Relaxed structures: Fm-3m HoS(100) on Fm-3m Cu(110)

6 cells of HoS(100) on 10 of Cu(110), with [01-3] along [1-1-2]; the film is strained by +3.4% and −2.5% in the plane and +0.1% along its normal. The learned potential PET-MAD placed the film on the substrate, for up to three pairs of terminations. DFT then relaxed up to 6 Å on each side of the interface, with the rest of the substrate held and the rest of the film rigid, and the same atoms of each slab alone.

The interface (100 Cu, 30 Ho and 30 S atoms), relaxed in r2SCAN+rVV10:
160
Lattice="5.0479 7.1388 0 -10.0957 3.5694 0 0 0 38.4" pbc="T T F"
Cu -3.782 1.783 6.816
Cu -1.258 1.783 6.816
Cu -8.83 5.352 6.816
Cu -6.306 5.352 6.816
Cu -3.782 5.352 6.816
Cu -1.258 5.352 6.816
Cu 1.266 5.352 6.816
Cu -6.306 8.921 6.816
Cu -3.782 8.921 6.816
Cu -1.258 8.921 6.816
Cu -10.092 3.568 7.951
Cu -7.568 3.568 7.951
Cu -5.044 3.568 7.951
Cu -2.52 3.568 7.951
Cu 0.004 3.568 7.951
Cu -7.568 7.137 7.951
Cu -5.044 7.137 7.951
Cu -2.52 7.137 7.951
Cu 0.004 7.137 7.951
Cu 2.528 7.137 7.951
Cu -3.781 1.785 9.249
Cu -1.257 1.785 9.249
Cu -8.829 5.354 9.249
Cu -6.305 5.354 9.249
Cu -3.781 5.354 9.249
Cu -1.257 5.354 9.249
Cu 1.267 5.354 9.249
Cu -6.305 8.924 9.249
Cu -3.781 8.924 9.249
Cu -1.257 8.924 9.249
Cu -10.094 3.569 10.484
Cu -7.57 3.569 10.484
Cu -5.046 3.569 10.484
Cu -2.523 3.569 10.484
Cu 0.001 3.569 10.484
Cu -7.57 7.139 10.484
Cu -5.046 7.139 10.484
Cu -2.523 7.139 10.484
Cu 0.001 7.139 10.484
Cu 2.525 7.139 10.484
Cu -3.786 1.785 11.722
Cu -1.262 1.785 11.722
Cu 1.262 1.785 11.722
Cu -6.31 5.354 11.722
Cu -3.786 5.354 11.722
Cu -1.262 5.354 11.722
Cu 1.262 5.354 11.722
Cu 3.786 5.354 11.722
Cu -3.786 8.924 11.722
Cu -1.262 8.924 11.722
Cu -7.571 3.572 12.999
Cu -5.05 3.569 12.958
Cu -2.518 3.569 12.991
Cu 0 3.568 12.98
Cu 2.516 3.566 12.979
Cu -5.043 7.143 12.973
Cu -2.526 7.141 12.985
Cu -0.006 7.141 12.994
Cu 2.523 7.139 12.954
Cu 5.046 7.136 12.998
Cu -3.788 1.789 14.232
Cu -1.248 1.784 14.248
Cu -3.774 5.341 14.233
Cu -6.317 5.376 14.234
Cu 1.245 5.364 14.235
Cu -6.308 8.905 14.233
Cu -8.842 5.337 14.269
Cu -1.263 5.357 14.269
Cu -3.778 8.943 14.268
Cu -1.278 8.921 14.255
Cu -5.065 3.571 15.397
Cu 2.529 7.138 15.383
Cu -7.566 3.597 15.531
Cu -2.504 3.553 15.515
Cu 0 3.57 15.464
Cu 2.49 3.568 15.474
Cu -5.019 7.145 15.453
Cu -2.531 7.135 15.477
Cu -0.019 7.161 15.525
Cu -5.053 10.68 15.535
Cu -3.786 1.793 16.744
Cu -1.234 1.76 16.803
Cu -3.768 5.314 16.756
Cu -6.302 5.41 16.755
Cu 1.23 5.389 16.763
Cu -6.327 8.878 16.751
Cu -1.299 8.938 16.824
Cu 1.223 1.753 16.865
Cu -1.259 5.359 16.856
Cu -3.745 8.957 16.863
Cu -5.049 3.571 17.779
Cu 2.517 7.136 17.755
Cu -0.007 3.599 17.884
Cu 2.495 3.566 17.943
Cu -2.532 7.083 17.913
Cu -5.027 7.155 17.893
Cu -2.531 3.517 18.05
Cu -7.526 3.693 18.054
Cu 0.013 7.212 18.072
Cu -5.099 10.59 18.076
Ho 0.559 1.841 20
Ho -1.154 5.339 20.004
Ho -2.86 8.877 20.006
S -2.002 2.668 20.447
Ho -4.532 3.582 20.382
Ho -6.194 7.127 20.427
Ho 2.225 7.129 20.362
S -7.07 4.454 20.458
S 1.378 4.489 20.462
S -3.664 6.215 20.467
S -0.308 8.031 20.451
S -5.337 9.821 20.462
S 0.528 1.792 23.076
Ho -2.007 2.686 23.147
S -4.524 3.562 23.146
S -1.15 5.351 23.076
S 2.219 7.143 23.14
Ho -0.299 8.019 23.148
S -2.832 8.916 23.077
Ho -7.036 4.46 23.152
Ho 1.389 4.463 23.152
Ho -3.688 6.24 23.155
S -6.197 7.139 23.161
Ho -5.363 9.819 23.153
Ho 0.532 1.784 25.89
S -1.992 2.677 25.89
Ho -4.516 3.569 25.89
S -7.04 4.462 25.89
S 1.373 4.462 25.89
Ho -1.151 5.354 25.89
S -3.675 6.246 25.89
Ho -6.199 7.138 25.89
Ho 2.214 7.139 25.89
S -0.31 8.031 25.89
Ho -2.834 8.923 25.89
S -5.358 9.816 25.89
S 0.531 1.786 28.604
S -4.517 3.571 28.604
S -1.152 5.356 28.604
S -6.2 7.141 28.604
S 2.213 7.141 28.604
S -2.835 8.925 28.604
Ho -1.992 2.677 28.677
Ho -7.04 4.462 28.677
Ho 1.373 4.462 28.677
Ho -3.675 6.246 28.677
Ho -0.31 8.031 28.677
Ho -5.358 9.816 28.677
Ho 0.532 1.787 31.235
Ho -4.516 3.572 31.235
Ho -1.151 5.356 31.235
Ho -6.199 7.141 31.235
Ho 2.214 7.141 31.235
Ho -2.834 8.926 31.235
S -1.993 2.681 31.547
S -7.04 4.465 31.547
S 1.373 4.465 31.547
S -3.675 6.25 31.547
S -0.31 8.035 31.547
S -5.358 9.819 31.547

The strained slab of Fm-3m HoS(100) alone (30 Ho and 30 S atoms), relaxed in r2SCAN+rVV10:
60
Lattice="5.0479 7.1388 0 -10.0957 3.5694 0 0 0 25.6" pbc="T T F"
S -1.988 2.678 7.168
S -7.036 4.463 7.168
S 1.377 4.463 7.168
S -3.671 6.248 7.168
S -0.306 8.032 7.168
S -5.354 9.817 7.168
Ho 0.536 1.786 7.534
Ho -4.512 3.571 7.534
Ho -1.147 5.355 7.534
Ho -6.195 7.14 7.534
Ho 2.218 7.14 7.534
Ho -2.83 8.925 7.534
Ho -1.988 2.678 9.999
Ho -7.036 4.463 9.999
Ho 1.377 4.463 9.999
Ho -3.671 6.247 9.999
Ho -0.306 8.032 9.999
Ho -5.354 9.817 9.999
S 0.535 1.786 10.136
S -4.512 3.57 10.136
S -1.147 5.355 10.136
S -6.195 7.14 10.136
S 2.218 7.14 10.136
S -2.83 8.925 10.136
Ho 0.535 1.786 12.802
S -1.988 2.678 12.802
Ho -4.512 3.571 12.802
S -7.036 4.463 12.802
S 1.377 4.463 12.802
Ho -1.147 5.355 12.802
S -3.671 6.248 12.802
Ho -6.195 7.14 12.802
Ho 2.218 7.14 12.802
S -0.306 8.033 12.802
Ho -2.83 8.925 12.802
S -5.354 9.817 12.802
S 0.534 1.788 15.516
S -4.513 3.573 15.516
S -1.148 5.357 15.516
S -6.196 7.142 15.516
S 2.217 7.142 15.516
S -2.831 8.927 15.516
Ho -1.989 2.679 15.589
Ho -7.036 4.463 15.589
Ho 1.377 4.463 15.589
Ho -3.671 6.248 15.589
Ho -0.306 8.033 15.589
Ho -5.354 9.817 15.589
Ho 0.535 1.789 18.146
Ho -4.513 3.573 18.146
Ho -1.147 5.358 18.146
Ho -6.195 7.143 18.146
Ho 2.218 7.143 18.146
Ho -2.83 8.927 18.146
S -1.989 2.682 18.459
S -7.037 4.467 18.459
S 1.376 4.467 18.459
S -3.671 6.252 18.459
S -0.306 8.036 18.459
S -5.354 9.821 18.459
